Relaxed structures from a DFT study of these cases:
- a single Ti adatom on Ru(0001)
- a 2-atom Ti cluster on Ru(0001)
- a 3-atom Ti cluster on Ru(0001)
- a 4-atom Ti cluster on Ru(0001)
- a 5-atom Ti cluster on Ru(0001)
- a 6-atom Ti cluster on Ru(0001)

They can include metastable forms and reference structures, such as a clean host or a free molecule. Learned potentials proposed many of the starting structures, and made any amorphous part.

A slab (Ru64Ti6), relaxed in PBEsol with the first 32 atoms held:
70
Lattice="10.7644 0 0 5.3822 9.3222 0 0 0 24.8492" pbc="T T F"
Ru 0 0 1.996
Ru 2.692 0 1.996
Ru 5.382 0 1.996
Ru 8.073 0 1.996
Ru 1.345 2.33 1.996
Ru 4.037 2.33 1.996
Ru 6.728 2.33 1.996
Ru 9.419 2.33 1.996
Ru 2.692 4.662 1.996
Ru 5.382 4.662 1.996
Ru 8.073 4.662 1.996
Ru 10.764 4.662 1.996
Ru 4.037 6.992 1.996
Ru 6.728 6.992 1.996
Ru 9.419 6.992 1.996
Ru 12.11 6.992 1.996
Ru 2.692 1.554 4.119
Ru 5.382 1.554 4.119
Ru 8.073 1.554 4.119
Ru 10.764 1.554 4.119
Ru 4.037 3.884 4.119
Ru 6.728 3.884 4.119
Ru 9.419 3.884 4.119
Ru 12.11 3.884 4.119
Ru 5.382 6.215 4.119
Ru 8.073 6.215 4.119
Ru 10.764 6.215 4.119
Ru 13.456 6.215 4.119
Ru 6.728 8.546 4.119
Ru 9.419 8.546 4.119
Ru 12.11 8.546 4.119
Ru 14.801 8.546 4.119
Ru 2.694 0.001 6.233
Ru 5.379 0.001 6.233
Ru 1.348 2.333 6.232
Ru 6.726 2.333 6.233
Ru 9.419 2.315 6.206
Ru 8.043 4.644 6.174
Ru 10.795 4.644 6.173
Ru 2.69 4.658 6.232
Ru 5.383 4.659 6.232
Ru 6.714 7 6.206
Ru 9.419 7.027 6.174
Ru 12.123 7 6.206
Ru 14.801 7.007 6.23
Ru 13.469 9.315 6.231
Ru 16.133 9.314 6.23
Ru 4.037 2.331 6.251
Ru 2.699 1.559 8.301
Ru 5.374 1.558 8.301
Ru 4.037 3.875 8.301
Ru 6.719 3.88 8.336
Ru 9.419 3.938 8.309
Ru 12.118 3.88 8.336
Ru 8.119 6.188 8.309
Ru 10.718 6.188 8.309
Ru 9.419 8.555 8.337
Ru 8.024 1.594 8.427
Ru 10.813 1.594 8.427
Ru 5.392 6.153 8.427
Ru 13.445 6.152 8.427
Ru 6.787 8.568 8.428
Ru 12.051 8.568 8.427
Ru 14.801 8.545 8.498
Ti 0.226 0.13 10.23
Ti 7.844 0.132 10.23
Ti 9.42 2.801 10.157
Ti 4.037 6.728 10.23
Ti 7.136 6.758 10.157
Ti 11.703 6.755 10.157

A slab (Ru64Ti6, net moment 2.8 μB), relaxed in RPBE with the first 32 atoms held:
70
Lattice="10.9376 0 0 5.4688 9.4723 0 0 0 25.2491" pbc="T T F"
Ru 0 0 2.028
Ru 2.735 0 2.028
Ru 5.469 0 2.028
Ru 8.203 0 2.028
Ru 1.367 2.368 2.028
Ru 4.102 2.368 2.028
Ru 6.837 2.368 2.028
Ru 9.57 2.368 2.028
Ru 2.735 4.737 2.028
Ru 5.469 4.737 2.028
Ru 8.203 4.737 2.028
Ru 10.937 4.737 2.028
Ru 4.102 7.104 2.028
Ru 6.836 7.104 2.028
Ru 9.57 7.104 2.028
Ru 12.305 7.104 2.028
Ru 2.735 1.579 4.185
Ru 5.469 1.579 4.185
Ru 8.203 1.579 4.185
Ru 10.937 1.579 4.185
Ru 4.102 3.947 4.185
Ru 6.836 3.947 4.185
Ru 9.57 3.947 4.185
Ru 12.305 3.947 4.185
Ru 5.469 6.315 4.185
Ru 8.203 6.315 4.185
Ru 10.937 6.315 4.185
Ru 13.672 6.315 4.185
Ru 6.837 8.683 4.185
Ru 9.57 8.683 4.185
Ru 12.305 8.683 4.185
Ru 15.039 8.683 4.185
Ru 8.213 0.009 6.316
Ru 4.082 2.36 6.315
Ru 6.834 2.362 6.29
Ru 9.587 2.354 6.337
Ru 12.287 2.369 6.344
Ru 5.473 4.734 6.325
Ru 8.21 4.742 6.298
Ru 10.935 4.728 6.322
Ru 13.663 4.737 6.295
Ru 6.838 7.122 6.328
Ru 9.574 7.104 6.317
Ru 12.303 7.102 6.306
Ru 15.034 7.109 6.298
Ru 8.202 9.47 6.326
Ru 10.939 9.466 6.306
Ru 10.927 0.008 6.351
Ru 2.738 1.568 8.43
Ru 5.46 1.662 8.431
Ru 4.104 3.937 8.407
Ru 6.838 3.951 8.416
Ru 5.48 6.314 8.412
Ru 13.74 6.269 8.422
Ru 6.852 8.682 8.44
Ru 8.172 1.637 8.539
Ru 10.953 1.569 8.494
Ru 9.506 3.926 8.51
Ru 12.382 3.912 8.508
Ru 8.141 6.281 8.458
Ru 15.099 8.624 8.537
Ru 12.333 8.698 8.53
Ru 10.941 6.291 8.556
Ru 9.552 8.713 8.559
Ti 10.947 4.412 10.329
Ti 5.565 0.2 10.402
Ti 8.66 0.262 10.367
Ti 9.468 7.123 10.41
Ti 12.558 7.075 10.411
Ti 11.305 7.843 12.516

A slab (Ru64Ti6), relaxed in PBEsol with the first 32 atoms held:
70
Lattice="10.7644 0 0 5.3822 9.3222 0 0 0 24.8492" pbc="T T F"
Ru 0 0 1.996
Ru 2.692 0 1.996
Ru 5.382 0 1.996
Ru 8.073 0 1.996
Ru 1.345 2.33 1.996
Ru 4.037 2.33 1.996
Ru 6.728 2.33 1.996
Ru 9.419 2.33 1.996
Ru 2.692 4.662 1.996
Ru 5.382 4.662 1.996
Ru 8.073 4.662 1.996
Ru 10.764 4.662 1.996
Ru 4.037 6.992 1.996
Ru 6.728 6.992 1.996
Ru 9.419 6.992 1.996
Ru 12.11 6.992 1.996
Ru 2.692 1.554 4.119
Ru 5.382 1.554 4.119
Ru 8.073 1.554 4.119
Ru 10.764 1.554 4.119
Ru 4.037 3.884 4.119
Ru 6.728 3.884 4.119
Ru 9.419 3.884 4.119
Ru 12.11 3.884 4.119
Ru 5.382 6.215 4.119
Ru 8.073 6.215 4.119
Ru 10.764 6.215 4.119
Ru 13.456 6.215 4.119
Ru 6.728 8.546 4.119
Ru 9.419 8.546 4.119
Ru 12.11 8.546 4.119
Ru 14.801 8.546 4.119
Ru 8.085 0.01 6.218
Ru 4.019 2.326 6.221
Ru 6.728 2.328 6.199
Ru 9.436 2.314 6.235
Ru 12.095 2.33 6.244
Ru 5.386 4.659 6.233
Ru 8.078 4.668 6.21
Ru 10.763 4.654 6.225
Ru 13.452 4.66 6.205
Ru 6.73 7.007 6.239
Ru 9.419 6.991 6.22
Ru 12.111 6.987 6.199
Ru 14.8 6.993 6.208
Ru 8.072 9.319 6.228
Ru 10.762 9.318 6.206
Ru 10.755 0.006 6.252
Ru 2.69 1.545 8.305
Ru 5.377 1.623 8.299
Ru 4.035 3.877 8.288
Ru 6.728 3.889 8.296
Ru 5.39 6.213 8.294
Ru 8.025 6.184 8.339
Ru 13.491 6.189 8.301
Ru 6.742 8.547 8.315
Ru 10.774 1.546 8.356
Ru 8.044 1.608 8.4
Ru 9.357 3.859 8.361
Ru 12.178 3.851 8.371
Ru 10.773 6.197 8.39
Ru 14.853 8.489 8.404
Ru 9.406 8.574 8.419
Ru 12.141 8.556 8.351
Ti 5.51 0.2 10.248
Ti 8.488 0.232 10.22
Ti 10.766 4.443 10.161
Ti 12.417 6.968 10.305
Ti 9.358 7.085 10.262
Ti 11.334 7.744 12.099
